Relaxed point defects in Au2Se3O10 (Cmc21)

Each is one defect in a periodic cell, named by the atoms that it adds and removes. Nearby atoms may have rearranged, and its site needn't be the most stable one. Unless it was free, the lattice is the bulk crystal's, which may come from another functional.

Mo in place of one Se atom (Au12MoO60Se17, charge +2), loosely relaxed in r2SCAN+rVV10:
90
Lattice="0 6.2934 -8.2694 8.3689 -3.1467 -8.2694 -8.3689 -3.1467 -8.2694" pbc="T T T"
Au -2.701 -0.097 -20.61
O 1.379 0.107 -19.296
Se -0.077 1.028 -19.313
O -1.306 -0.173 -19.189
O 4.018 0.077 -18.08
O -0.204 -4.448 -18.039
O -3.957 0.167 -17.865
O -0.047 1.815 -17.896
O 0.152 -1.386 -17.094
Au 2.753 0.171 -16.534
Au -2.609 0.019 -16.408
O 2.584 2.127 -16.367
O -2.722 -1.938 -16.277
O 5.511 1.272 -16.336
O 2.915 -1.814 -16.162
O -5.61 1.331 -16.135
O -2.55 2.004 -16.145
Se 0.18 -1.059 -15.512
Se 8.276 2.158 -15.296
O 1.337 0.136 -15.098
O 6.915 3.191 -15.07
O -7.204 3.326 -15.08
O -1.227 -0.326 -14.91
O 0.584 -2.434 -14.635
Mo 2.604 -3.105 -14.148
O 4.05 0.113 -13.963
O -4.367 2.812 -14.001
O 4.302 3.139 -13.808
O -4.371 -3.159 -13.729
O -4.015 -0.15 -13.75
Se 5.731 -0.071 -13.52
Se -2.717 2.925 -13.421
Se -2.712 -3.335 -13.264
Se 2.653 3.038 -13.303
O 2.302 -4.537 -13.241
Se -5.664 -0.145 -13.23
O 2.488 -1.917 -12.869
O 0.038 1.607 -12.554
Au -5.798 3.016 -12.616
Au 2.721 -0.003 -12.461
O -0.218 -4.44 -12.43
O 5.516 -1.296 -12.297
Au -2.639 -0.119 -12.297
O 5.863 1.067 -12.251
O -2.892 4.236 -12.316
O -2.473 -2.093 -12.088
O -2.817 1.851 -12.063
O 2.5 4.247 -12.098
O -2.96 -4.462 -11.967
O -5.668 1.138 -12.025
O 2.889 1.893 -11.984
O -5.539 -1.26 -11.91
Se 0.081 0.944 -11.073
O 1.348 -0.237 -11.031
O -1.297 -0.065 -10.814
O 4.288 -3.036 -9.841
O 3.952 0.173 -9.753
O -4.042 -0.006 -9.687
O 0.211 1.863 -9.748
O -4.32 -3.065 -9.56
Se -2.665 3.299 -9.371
Se 2.645 -2.924 -9.296
Se 5.639 0.105 -9.348
Se -5.654 0.176 -9.212
Se 2.719 3.322 -9.172
Se -2.644 -3.079 -9.104
O -0.05 4.712 -8.535
O 0.087 -1.585 -8.411
Au 5.629 -3.062 -8.333
Au -2.593 0.086 -8.278
Au 2.694 0.145 -8.198
O -2.552 2.071 -8.17
Au -5.723 -3.016 -8.132
O 5.696 -1.103 -8.126
O 2.869 -1.819 -7.988
O 2.636 2.118 -7.951
O -2.723 -1.864 -7.855
O -5.802 -0.985 -7.866
Se 0.047 -0.933 -6.925
O -1.22 0.251 -6.863
O 1.419 0.074 -6.656
O -3.98 -0.023 -5.897
O -0.019 4.329 -5.734
O -0.108 -1.861 -5.607
Au -2.696 -0.098 -4.329
O 0.018 1.591 -4.302
Au 2.645 -0.073 -3.981
O -1.436 -0.186 -2.791
Se -0.088 0.923 -2.829
O 1.257 -0.113 -2.536

Mo in place of one Se atom (Au12MoO60Se17, charge +1, atomic moments summing to 0.9 μB), loosely relaxed in r2SCAN+rVV10:
90
Lattice="0 6.2934 -8.2694 8.3689 -3.1467 -8.2694 -8.3689 -3.1467 -8.2694" pbc="T T T"
Au -2.695 -0.091 -20.61
O 1.37 0.115 -19.259
Se -0.075 1.03 -19.284
O -1.321 -0.16 -19.165
O 4.016 0.071 -18.101
O -0.174 -4.437 -18.034
O -3.96 0.166 -17.876
O -0.075 1.844 -17.881
O 0.128 -1.374 -17.085
Au 2.745 0.165 -16.548
Au -2.623 0.027 -16.401
O 5.499 1.267 -16.353
O 2.575 2.131 -16.379
O -2.74 -1.935 -16.266
O 2.908 -1.828 -16.171
O -5.602 1.329 -16.142
O -2.545 2.013 -16.15
Se 0.172 -1.045 -15.502
Se 8.28 2.138 -15.315
O 1.339 0.134 -15.09
O 6.914 3.165 -15.074
O -7.218 3.315 -15.101
O -1.238 -0.311 -14.903
O 0.584 -2.419 -14.63
Mo 2.603 -3.082 -14.148
O 4.046 0.115 -13.952
O -4.335 2.824 -14.008
O 4.311 3.134 -13.814
O -4.372 -3.156 -13.74
O -4.02 -0.149 -13.744
Se 5.723 -0.075 -13.506
Se -2.71 2.928 -13.41
O 2.264 -4.532 -13.309
Se -2.712 -3.333 -13.285
Se 2.662 3.021 -13.307
Se -5.669 -0.15 -13.205
O 2.508 -1.924 -12.824
Au -5.783 3.031 -12.603
Au 2.715 -0.005 -12.452
O 0.041 1.604 -12.545
O -0.209 -4.454 -12.412
O 5.513 -1.284 -12.281
Au -2.641 -0.117 -12.297
O -2.888 4.225 -12.294
O 5.868 1.077 -12.247
O -2.459 -2.092 -12.116
O 2.497 4.236 -12.117
O -2.96 -4.452 -11.981
O -5.677 1.11 -12.009
O -2.819 1.848 -12.047
O 2.892 1.898 -11.979
O -5.529 -1.281 -11.897
Se 0.083 0.938 -11.065
O 1.355 -0.232 -11.002
O -1.288 -0.078 -10.817
O 4.285 -3.034 -9.843
O 3.971 0.162 -9.759
O -4.037 0 -9.689
O 0.2 1.87 -9.746
O -4.31 -3.064 -9.563
Se -2.671 3.296 -9.392
Se 2.64 -2.922 -9.303
Se 5.654 0.108 -9.337
Se -5.66 0.163 -9.225
Se 2.72 3.324 -9.177
Se -2.635 -3.071 -9.108
O -0.06 4.685 -8.552
O 0.09 -1.571 -8.417
Au 5.63 -3.068 -8.337
Au -2.594 0.09 -8.281
Au 2.699 0.146 -8.206
O -2.551 2.074 -8.184
Au -5.728 -3.018 -8.146
O 5.704 -1.107 -8.122
O 2.865 -1.819 -7.994
O 2.641 2.118 -7.959
O -2.72 -1.86 -7.858
O -5.817 -1 -7.896
Se 0.048 -0.921 -6.93
O -1.215 0.26 -6.864
O 1.421 0.085 -6.663
O -3.969 0.012 -5.918
O -0.015 4.304 -5.758
O -0.097 -1.857 -5.617
Au -2.717 -0.103 -4.314
O 0.019 1.582 -4.285
Au 2.645 -0.081 -3.982
O -1.43 -0.179 -2.755
Se -0.085 0.91 -2.812
O 1.266 -0.125 -2.526

Sb in place of one O atom (Au12O59SbSe18, charge +1), loosely relaxed in r2SCAN+rVV10:
90
Lattice="0 6.2934 -8.2694 8.3689 -3.1467 -8.2694 -8.3689 -3.1467 -8.2694" pbc="T T T"
Se 0.004 -0.828 -23.524
O 0.007 -1.796 -22.226
O -0.004 1.473 -20.837
Se 0.004 0.958 -19.282
O -1.348 -0.18 -19.156
O 1.335 -0.212 -19.181
O -4.029 0.213 -18.064
O 4.031 0.214 -18.089
O 0.004 -4.467 -18.035
O 0.001 -1.729 -16.757
Au -2.675 0.168 -16.589
Au 2.657 0.177 -16.633
O 2.237 2.161 -16.592
O -2.362 2.152 -16.429
O -2.885 -1.771 -16.309
O 2.901 -1.749 -16.306
O -5.492 1.413 -16.227
O 5.468 1.412 -16.232
Sb -0.063 2.598 -15.646
Se 0.007 -1.059 -15.286
O 1.298 0.101 -15.166
O -1.302 0.081 -15.134
O -7.049 3.419 -15.086
O 7.028 3.399 -15.072
O -4.361 -3.329 -13.904
O 4.378 -3.343 -13.913
O 0.025 -1.943 -13.94
O -4.033 -0.155 -13.895
O 4.05 -0.148 -13.906
O -4.366 2.994 -13.892
O 4.377 2.996 -13.897
Se -2.689 -3.423 -13.435
Se 2.707 -3.428 -13.445
Se -5.704 -0.252 -13.404
Se 5.72 -0.238 -13.411
Se -2.726 2.88 -13.397
Se 2.732 2.882 -13.417
O 0.001 1.531 -12.611
Au -2.691 -0.199 -12.415
Au 2.704 -0.197 -12.431
Au -5.731 2.947 -12.397
Au 5.732 2.954 -12.388
O -2.552 -2.17 -12.264
O 2.586 -2.171 -12.276
O 2.489 4.123 -12.262
O -5.827 0.969 -12.208
O 5.832 0.974 -12.205
O -2.487 4.126 -12.246
O -2.855 -4.53 -12.113
O 2.855 -4.534 -12.118
O -5.499 -1.392 -12.107
O 5.523 -1.389 -12.123
O -2.867 1.754 -12.092
O 2.866 1.755 -12.111
Se 0.008 0.855 -11.13
O 1.329 -0.235 -10.962
O -1.315 -0.229 -10.947
O 4.011 0.15 -9.805
O -3.995 0.166 -9.804
O 0.016 1.799 -9.809
O -4.27 -2.997 -9.691
O 4.305 -3.001 -9.733
Se 2.625 -2.822 -9.461
Se -2.561 -2.848 -9.393
Se -5.661 0.233 -9.33
Se 5.682 0.227 -9.336
Se -2.69 3.441 -9.274
Se 2.69 3.438 -9.264
O -0.216 -2.847 -9.061
O -0.01 4.801 -8.469
Au -5.649 -2.931 -8.252
Au 5.664 -2.938 -8.253
Au -2.694 0.256 -8.278
Au 2.706 0.256 -8.281
O -2.634 -1.73 -8.058
O 2.619 -1.742 -8.101
O -5.726 -0.953 -8.092
O 5.76 -0.964 -8.101
O -2.661 2.219 -8.068
O 2.674 2.214 -8.052
Se 0.006 -0.511 -7.47
O -1.333 0.363 -6.793
O 1.35 0.356 -6.793
O 0.006 -1.859 -6.382
O 0.014 1.542 -4.295
Au -2.655 -0.191 -4.148
Au 2.674 -0.192 -4.137
Se 0.009 0.882 -2.811
O -1.328 -0.202 -2.651
O 1.342 -0.205 -2.644

Sb in place of one O atom (Au12O59SbSe18, charge +3), loosely relaxed in r2SCAN+rVV10:
90
Lattice="0 6.2934 -8.2694 8.3689 -3.1467 -8.2694 -8.3689 -3.1467 -8.2694" pbc="T T T"
Se 0.009 -1.106 -23.032
O -0.004 1.318 -21.031
O -2.91 1.682 -20.278
O 2.904 1.684 -20.274
Se -0.001 0.695 -19.509
O -1.317 -0.402 -19.359
O 1.313 -0.407 -19.366
O 0.004 1.688 -18.236
O -3.95 0.094 -18.048
O 3.945 0.097 -18.042
O 0.008 -4.521 -17.847
O -0.005 -1.707 -16.608
Au 2.641 0.147 -16.527
Au -2.647 0.151 -16.533
O -2.858 -1.812 -16.286
O 2.854 -1.816 -16.284
O -5.443 1.327 -16.271
O 5.444 1.329 -16.267
O -2.466 2.115 -16.313
O 2.463 2.11 -16.302
Sb -0.008 -4.322 -15.773
O -7.152 3.38 -15.283
O 7.165 3.386 -15.311
Se -0.006 -0.918 -15.159
O -1.329 0.147 -15.023
O 1.325 0.135 -15.016
O -0.012 -1.918 -13.877
O -3.942 -0.181 -13.877
O 3.938 -0.18 -13.872
O 4.264 3.045 -13.944
O -4.263 3.052 -13.945
O -4.369 -3.271 -13.781
O 4.369 -3.274 -13.776
Se -5.619 -0.455 -13.602
Se 5.616 -0.454 -13.592
Se -2.626 2.931 -13.364
Se 2.626 2.93 -13.366
Se -2.713 -3.426 -13.267
Se 2.712 -3.425 -13.266
O -6.263 1.063 -13.104
O 6.26 1.057 -13.08
O -0.006 1.485 -12.572
Au -5.67 2.905 -12.535
Au 5.667 2.903 -12.531
Au -2.656 -0.196 -12.339
Au 2.65 -0.194 -12.337
O -2.531 -2.19 -12.103
O 2.524 -2.188 -12.104
O -5.508 -1.3 -12.07
O 5.503 -1.304 -12.062
O -2.903 1.765 -12.092
O 2.896 1.768 -12.089
O -2.566 4.149 -12.139
O 2.566 4.152 -12.144
Se -0.004 0.902 -11.054
O -1.341 -0.176 -10.836
O 1.333 -0.176 -10.837
O -0.003 1.908 -9.786
O -4.234 -3.07 -9.746
O 4.225 -3.075 -9.743
O -3.978 0.041 -9.731
O 3.977 0.036 -9.73
Se -5.627 0.282 -9.373
Se 5.626 0.291 -9.378
Se -2.75 3.326 -9.311
Se 2.745 3.325 -9.313
Se -2.572 -2.935 -9.22
Se 2.565 -2.941 -9.212
Au -5.617 -3.03 -8.324
Au 5.616 -3.031 -8.327
O -0.001 -1.603 -8.34
O 5.996 -1.032 -8.255
O -5.984 -1.035 -8.24
Au -2.653 0.137 -8.224
Au 2.651 0.134 -8.226
O -2.608 2.123 -8.1
O 2.607 2.12 -8.104
O -2.833 -1.812 -7.916
O 2.829 -1.814 -7.911
O 0.014 4.097 -7.67
Se -0.002 -0.898 -6.877
O -1.332 0.199 -6.735
O 1.329 0.2 -6.736
O -0.001 -1.777 -5.516
O -0.003 1.7 -4.052
Au -2.686 -0.156 -4.018
Au 2.684 -0.154 -4.025
Se 0 0.828 -2.709
O -1.336 -0.188 -2.505
O 1.335 -0.191 -2.512

Sb in place of one O atom (Au12O59SbSe18, charge +2, atomic moments summing to 0.9 μB), loosely relaxed in r2SCAN+rVV10:
90
Lattice="0 6.2934 -8.2694 8.3689 -3.1467 -8.2694 -8.3689 -3.1467 -8.2694" pbc="T T T"
O 0.001 1.314 -21.29
Se -0.001 0.905 -19.685
O -1.296 -0.163 -19.343
O 1.296 -0.162 -19.344
O -0.003 2.116 -18.621
O 3.956 0.139 -18.033
O -3.939 0.151 -18.022
O 0.022 -4.738 -17.656
O -0.009 -1.722 -16.603
Au 2.648 0.139 -16.524
Au -2.643 0.156 -16.507
O -5.884 1.249 -16.513
O 5.89 1.248 -16.525
O -2.404 2.106 -16.364
O 2.385 2.097 -16.379
O -2.882 -1.787 -16.216
O 2.875 -1.823 -16.246
Sb -0.026 -4.528 -15.523
O -7.169 3.217 -15.38
O 7.163 3.212 -15.361
Se -0.001 -0.947 -15.16
O -1.315 0.138 -15.008
O 1.33 0.108 -15.005
O -4.296 2.987 -13.96
O 4.299 2.988 -13.96
O -4.405 -3.264 -13.865
O 4.41 -3.261 -13.87
O -0.015 -1.933 -13.864
O -3.976 -0.192 -13.881
O 3.978 -0.189 -13.889
Se -2.731 -3.311 -13.409
Se 2.733 -3.322 -13.423
Se -5.643 -0.272 -13.42
Se 5.644 -0.267 -13.424
Se -2.634 2.927 -13.441
Se 2.639 2.917 -13.44
O 0.006 1.556 -12.584
Au -5.659 2.969 -12.494
Au 5.658 2.97 -12.493
Au -2.651 -0.155 -12.376
Au 2.655 -0.163 -12.383
O -5.787 0.998 -12.271
O 5.78 1.001 -12.271
O -2.806 -4.512 -12.17
O 2.813 -4.514 -12.178
O -2.574 -2.134 -12.181
O 2.552 -2.14 -12.205
O -2.586 4.144 -12.22
O 2.585 4.136 -12.221
O -5.525 -1.372 -12.079
O 5.519 -1.364 -12.083
O -2.844 1.797 -12.136
O 2.855 1.788 -12.134
Se 0.008 0.942 -11.081
O -1.334 -0.119 -10.862
O 1.337 -0.137 -10.871
O 4.129 -3.087 -9.852
O -4.18 -3.088 -9.824
O 0.02 1.949 -9.801
O -3.984 0.063 -9.737
O 4.014 0.061 -9.711
Se -2.721 3.139 -9.437
Se 2.737 3.14 -9.432
Se -2.544 -2.941 -9.277
Se 2.513 -2.937 -9.281
Se -5.633 0.225 -9.297
Se 5.662 0.268 -9.274
Au -5.605 -3.067 -8.41
Au 5.566 -3.045 -8.416
O 0.004 -1.586 -8.408
Au -2.666 0.09 -8.216
Au 2.683 0.085 -8.208
O -5.809 -1.062 -8.117
O 5.899 -1.014 -8.119
O -2.631 2.059 -8.104
O 2.651 2.062 -8.1
O -2.827 -1.863 -7.943
O 2.836 -1.863 -7.936
Se -0.031 4.919 -7.405
Se 0.003 -0.942 -6.917
O 1.332 0.147 -6.735
O -1.318 0.153 -6.736
O -0.027 4.148 -5.998
O 0 -1.89 -5.602
Au -2.663 -0.172 -4.095
Au 2.659 -0.181 -4.099
O -0.001 1.859 -3.849
O -1.333 -0.227 -2.561
O 1.32 -0.245 -2.576
Se 0 0.818 -2.63

Sb in place of one O atom (Au12O59SbSe18, charge -1), loosely relaxed in r2SCAN+rVV10:
90
Lattice="0 6.2934 -8.2694 8.3689 -3.1467 -8.2694 -8.3689 -3.1467 -8.2694" pbc="T T T"
O -0.278 1.189 -21.378
O -2.895 1.672 -20.378
Se 0.004 0.92 -19.736
O 1.427 0.085 -19.508
O -1.22 -0.216 -19.313
O -0.058 2.233 -18.797
O 4.095 0.368 -18.131
O -0.012 -4.547 -17.859
O -4.046 0.266 -17.877
O -0.024 -1.418 -16.828
Au 2.697 0.373 -16.699
O 2.869 -1.575 -16.535
Au -2.657 0.266 -16.445
O -2.226 2.198 -16.443
O 2.449 2.318 -16.401
O 5.448 1.449 -16.207
O -2.869 -1.704 -16.134
O -5.671 1.532 -16.129
Se 0.072 -0.803 -15.324
O 7.378 3.219 -15.322
O 1.36 0.305 -15.179
Sb 0.476 -4.606 -15.148
O -1.27 0.201 -14.982
O 0.21 -1.889 -14.109
O -3.962 2.902 -14.116
Se 2.92 -2.804 -13.875
O -4.439 -3.361 -13.806
O -4.023 -0.314 -13.836
O 7.766 0.879 -13.821
O 4.221 2.863 -13.794
O 2.086 -4.299 -13.701
O 3.968 -0.315 -13.747
Se -2.765 -3.522 -13.446
Se -2.432 2.807 -13.394
Se 5.684 -0.337 -13.33
Se 2.566 2.75 -13.261
Se -5.663 -0.355 -13.231
Au -5.492 3.092 -12.754
O 0.096 1.339 -12.499
Au -2.629 -0.298 -12.403
Au 5.622 2.863 -12.364
O -2.391 -2.283 -12.342
O 2.702 -2.296 -12.231
Au 2.711 -0.293 -12.201
O -5.708 0.942 -12.175
O -2.551 4.022 -12.155
O 5.658 0.893 -12.126
O -2.772 1.656 -12.108
O 2.409 4.005 -12.128
O 5.634 -1.455 -12.006
O -5.442 -1.489 -11.914
O 2.828 1.665 -11.928
Se 0.017 0.72 -10.995
O -1.287 -0.379 -10.895
O 1.358 -0.341 -10.731
O -3.982 0.113 -9.809
O -4.209 -3.105 -9.731
O 4.345 -2.851 -9.682
O -0.054 1.715 -9.721
O 4.015 0.237 -9.619
Se -5.649 0.355 -9.478
Se -2.599 -2.859 -9.354
Se 2.693 -2.675 -9.221
Se 5.688 0.357 -9.202
Se -2.624 3.465 -9.233
Se 2.645 3.523 -9.133
O 0.096 -1.444 -8.365
Au 5.774 -2.922 -8.256
Au -2.673 0.227 -8.286
O -0.218 3.997 -8.265
Au -5.801 -2.761 -8.156
O 5.953 -0.926 -8.075
O -5.869 -0.748 -8.124
Au 2.684 0.318 -8.114
O -2.732 2.216 -8.07
O -2.769 -1.726 -8.007
O 2.906 -1.636 -7.851
O 2.525 2.289 -7.938
Se -0.002 -0.762 -6.896
O -1.311 0.349 -6.821
Se 0.113 4.752 -6.84
O 1.327 0.31 -6.643
O -0.078 -1.706 -5.581
O -3.82 -0.224 -5.612
O 0.082 1.44 -4.08
Au -2.6 -0.288 -4.026
Au 2.679 -0.291 -3.951
Se 0.033 0.748 -2.621
O -1.293 -0.332 -2.477
O 1.356 -0.31 -2.4

Sb in place of one O atom (Au12O59SbSe18, atomic moments summing to 0.9 μB), loosely relaxed in r2SCAN+rVV10:
90
Lattice="0 6.2934 -8.2694 8.3689 -3.1467 -8.2694 -8.3689 -3.1467 -8.2694" pbc="T T T"
O -0.285 1.201 -21.383
O -2.881 1.677 -20.396
Se -0.023 0.913 -19.745
O 1.408 0.073 -19.529
O -1.234 -0.237 -19.335
O -0.078 2.205 -18.78
O 4.082 0.353 -18.116
O -4.031 0.276 -17.878
O -0.014 -4.568 -17.833
O -0.007 -1.421 -16.821
Au 2.693 0.366 -16.676
O 2.882 -1.577 -16.484
Au -2.647 0.264 -16.442
O -2.257 2.204 -16.402
O 2.441 2.31 -16.395
O 5.442 1.456 -16.208
O -2.86 -1.706 -16.143
O -5.683 1.527 -16.137
Se 0.079 -0.812 -15.313
O 7.382 3.226 -15.337
Sb 0.458 -4.642 -15.179
O 1.36 0.307 -15.16
O -1.271 0.183 -14.971
O 0.216 -1.904 -14.101
O -4.01 2.887 -14.12
O -4.001 -0.293 -13.852
O -4.455 -3.349 -13.8
Se 2.927 -2.861 -13.836
O 3.96 -0.347 -13.764
O 7.755 0.882 -13.822
O 4.215 2.874 -13.817
O 2.156 -4.401 -13.647
Se -2.771 -3.488 -13.437
Se 5.675 -0.338 -13.352
Se -2.464 2.827 -13.403
Se -5.64 -0.32 -13.265
Se 2.565 2.795 -13.271
Au -5.567 3.047 -12.798
O 0.082 1.369 -12.505
Au -2.623 -0.279 -12.406
Au 5.615 2.863 -12.391
O -2.45 -2.263 -12.294
O 2.707 -2.297 -12.214
Au 2.697 -0.286 -12.225
O -5.668 0.992 -12.191
O -2.588 4.036 -12.156
O 5.624 0.891 -12.147
O -2.768 1.675 -12.115
O 2.472 4.052 -12.111
O 5.648 -1.46 -12.015
O 2.811 1.686 -11.958
O -5.445 -1.448 -11.94
Se 0.014 0.743 -11.004
O -1.293 -0.365 -10.909
O 1.356 -0.317 -10.745
O -3.97 0.132 -9.793
O -4.205 -3.086 -9.729
O 4.343 -2.859 -9.679
O -0.064 1.719 -9.717
O 4.013 0.232 -9.624
Se -5.632 0.369 -9.443
Se -2.596 -2.856 -9.328
Se 2.689 -2.682 -9.214
Se 5.687 0.355 -9.208
Se -2.633 3.465 -9.229
Se 2.659 3.512 -9.141
Au 5.77 -2.917 -8.26
O 0.095 -1.449 -8.345
Au -2.658 0.234 -8.274
O -0.24 3.983 -8.275
Au -5.799 -2.769 -8.168
O 5.954 -0.927 -8.074
O -5.859 -0.755 -8.117
Au 2.687 0.312 -8.116
O -2.721 2.222 -8.059
O -2.77 -1.717 -7.987
O 2.54 2.283 -7.938
O 2.908 -1.641 -7.848
Se 0.005 -0.758 -6.881
Se 0.111 4.726 -6.852
O -1.303 0.357 -6.806
O 1.338 0.312 -6.638
O -0.073 -1.685 -5.552
O -3.796 -0.241 -5.597
O 0.084 1.495 -4.069
Au -2.589 -0.277 -4.027
Au 2.67 -0.254 -3.966
Se 0.033 0.773 -2.627
O -1.285 -0.323 -2.495
O 1.372 -0.278 -2.424

Ta in place of one Se atom (Au12O60Se17Ta, charge -1), loosely relaxed in r2SCAN+rVV10:
90
Lattice="0 6.2934 -8.2694 8.3689 -3.1467 -8.2694 -8.3689 -3.1467 -8.2694" pbc="T T T"
Se 0.017 -0.802 -23.505
O 0.09 -1.719 -22.172
O -3.006 1.644 -20.259
Ta -0.073 0.926 -19.382
O 1.432 -0.273 -19.278
O -1.54 -0.267 -19.051
O -0.03 -4.546 -18.099
O 4.049 0.254 -18.095
O -4.074 0.208 -18.006
O 0.009 2.012 -17.974
O 0.028 -1.432 -16.786
Au -2.681 0.246 -16.558
Au 2.693 0.266 -16.614
O 2.62 2.233 -16.365
O -2.792 -1.711 -16.266
O 2.856 -1.69 -16.346
O 5.529 1.438 -16.286
O -2.634 2.218 -16.339
O -5.557 1.462 -16.245
Se 0.024 -0.79 -15.296
O -1.294 0.304 -15.114
O 1.371 0.27 -15.111
O 7.021 3.376 -15.054
O -7.067 3.491 -15.123
O 0.019 -1.761 -13.999
O -4.287 2.889 -13.979
O -3.917 -0.326 -13.92
O 4.021 -0.232 -13.899
O 4.338 2.892 -13.912
O -4.203 -3.352 -13.82
Se 2.613 -3.381 -13.487
Se -2.644 2.81 -13.473
Se 2.678 2.831 -13.46
Se -5.574 -0.317 -13.408
Se 5.691 -0.337 -13.422
Se -2.487 -3.59 -13.278
O -0.452 -4.37 -12.618
O 0.042 1.439 -12.6
Au -5.65 2.884 -12.468
Au -2.577 -0.322 -12.426
Au 2.687 -0.232 -12.401
Au 5.602 2.853 -12.315
O 2.528 4.07 -12.283
O 2.507 -4.584 -12.236
O 2.593 -2.21 -12.233
O -5.582 0.92 -12.217
O 5.847 0.87 -12.226
O -2.779 1.645 -12.192
O -2.61 4.014 -12.229
O -2.38 -2.289 -12.143
O 5.515 -1.493 -12.14
O -5.454 -1.444 -12.099
O 2.841 1.718 -12.122
Se 0.036 0.827 -11.097
O -1.282 -0.263 -10.898
O 1.372 -0.245 -10.893
O -4.314 -2.903 -9.767
O 4.337 -2.881 -9.77
O -3.978 0.218 -9.808
O 0.019 1.825 -9.819
O 4.016 0.232 -9.731
Se -5.655 0.308 -9.366
Se -2.64 -2.869 -9.289
Se 2.667 -2.818 -9.276
Se 5.701 0.296 -9.295
Se 2.642 3.448 -9.254
Se -2.663 3.457 -9.319
O 0.043 -1.374 -8.48
O 0.003 4.792 -8.43
Au -5.678 -2.876 -8.299
Au 5.691 -2.896 -8.283
Au -2.658 0.249 -8.299
Au 2.692 0.257 -8.221
O -5.766 -0.899 -8.143
O 5.823 -0.924 -8.088
O -2.591 2.226 -8.121
O -2.776 -1.708 -7.998
O 2.85 -1.703 -7.954
O 2.547 2.234 -8.038
Se 0.001 -0.783 -6.969
O -1.323 0.313 -6.806
O 1.349 0.269 -6.728
O -0.056 -1.791 -5.702
O -4.069 -0.32 -5.619
O -0.004 1.45 -4.343
Au -2.704 -0.306 -4.148
Au 2.753 -0.251 -4.146
Se 0.002 0.782 -2.864
O -1.326 -0.319 -2.696
O 1.337 -0.274 -2.684

Ta in place of one Se atom (Au12O60Se17Ta, charge +1), loosely relaxed in r2SCAN+rVV10:
90
Lattice="0 6.2934 -8.2694 8.3689 -3.1467 -8.2694 -8.3689 -3.1467 -8.2694" pbc="T T T"
Se -0.094 0.994 -19.42
O 1.299 -0.013 -19.342
O -1.375 -0.133 -19.145
O 4.004 0.075 -18.086
O -0.007 1.938 -18.105
O -0.134 -4.447 -18.02
O -3.979 0.165 -17.884
O 0.094 -1.413 -17.04
Au 2.721 0.178 -16.559
Au -2.632 0.038 -16.421
O 2.553 2.138 -16.437
O -2.784 -1.917 -16.258
O 5.505 1.283 -16.342
O 2.862 -1.805 -16.155
O -2.511 2.021 -16.196
O -5.59 1.334 -16.137
Se 0.15 -1.022 -15.47
Se 8.281 2.174 -15.283
O 1.3 0.203 -15.134
O 6.921 3.213 -15.08
O -7.188 3.328 -15.063
O -1.265 -0.262 -14.909
O 0.552 -2.325 -14.511
Ta 2.603 -3.085 -14.054
O 8.33 1.193 -13.995
O -4.348 2.829 -13.981
O 4.001 0.046 -13.924
O -4.391 -3.17 -13.765
O -4.025 -0.159 -13.773
O 4.287 3.12 -13.83
Se 5.687 -0.097 -13.501
Se -2.703 2.924 -13.411
Se -2.733 -3.359 -13.305
Se 2.631 3.002 -13.331
Se -5.67 -0.182 -13.222
O 2.375 -4.574 -13.08
O -0.288 -4.641 -12.619
O 2.513 -1.955 -12.608
O 0.024 1.572 -12.566
Au -5.781 2.985 -12.595
Au 2.699 -0.029 -12.399
O 5.553 -1.293 -12.251
Au -2.646 -0.13 -12.321
Au 5.626 3.042 -12.337
O -2.81 4.227 -12.299
O -2.458 -2.108 -12.151
O 5.829 1.065 -12.247
O 2.45 4.232 -12.151
O -2.82 1.836 -12.057
O -2.997 -4.461 -11.99
O -5.668 1.085 -12.034
O 2.863 1.901 -12.003
O -5.497 -1.302 -11.91
Se 0.05 0.946 -11.067
O 1.353 -0.176 -10.929
O -1.301 -0.107 -10.841
O 4.322 -3.055 -9.869
O 3.987 0.167 -9.783
O 0.098 1.914 -9.769
O -4.057 0.019 -9.671
O -4.326 -3.054 -9.568
Se 2.669 -2.919 -9.371
Se -2.682 3.295 -9.368
Se 5.664 0.137 -9.341
Se -5.676 0.173 -9.198
Se 2.7 3.341 -9.183
Se -2.643 -3.052 -9.143
O 0.095 -1.592 -8.468
O -0.035 4.719 -8.519
Au 5.644 -3.055 -8.348
Au -2.607 0.097 -8.269
Au 2.704 0.141 -8.242
O -2.589 2.081 -8.153
Au -5.719 -3.01 -8.129
O 2.892 -1.821 -8.051
O 5.729 -1.091 -8.142
O 2.601 2.115 -7.986
O -2.709 -1.86 -7.877
O -5.81 -0.986 -7.866
Se 0.055 -0.95 -6.978
O -1.186 0.251 -6.897
O 1.431 0.052 -6.702
O -3.894 0.019 -5.873
O -0.087 -1.9 -5.675
Au -2.683 -0.094 -4.299
O 0.053 1.575 -4.275
Au 2.643 -0.097 -3.999
Se -0.064 0.905 -2.802
O -1.41 -0.177 -2.74
O 1.283 -0.142 -2.53
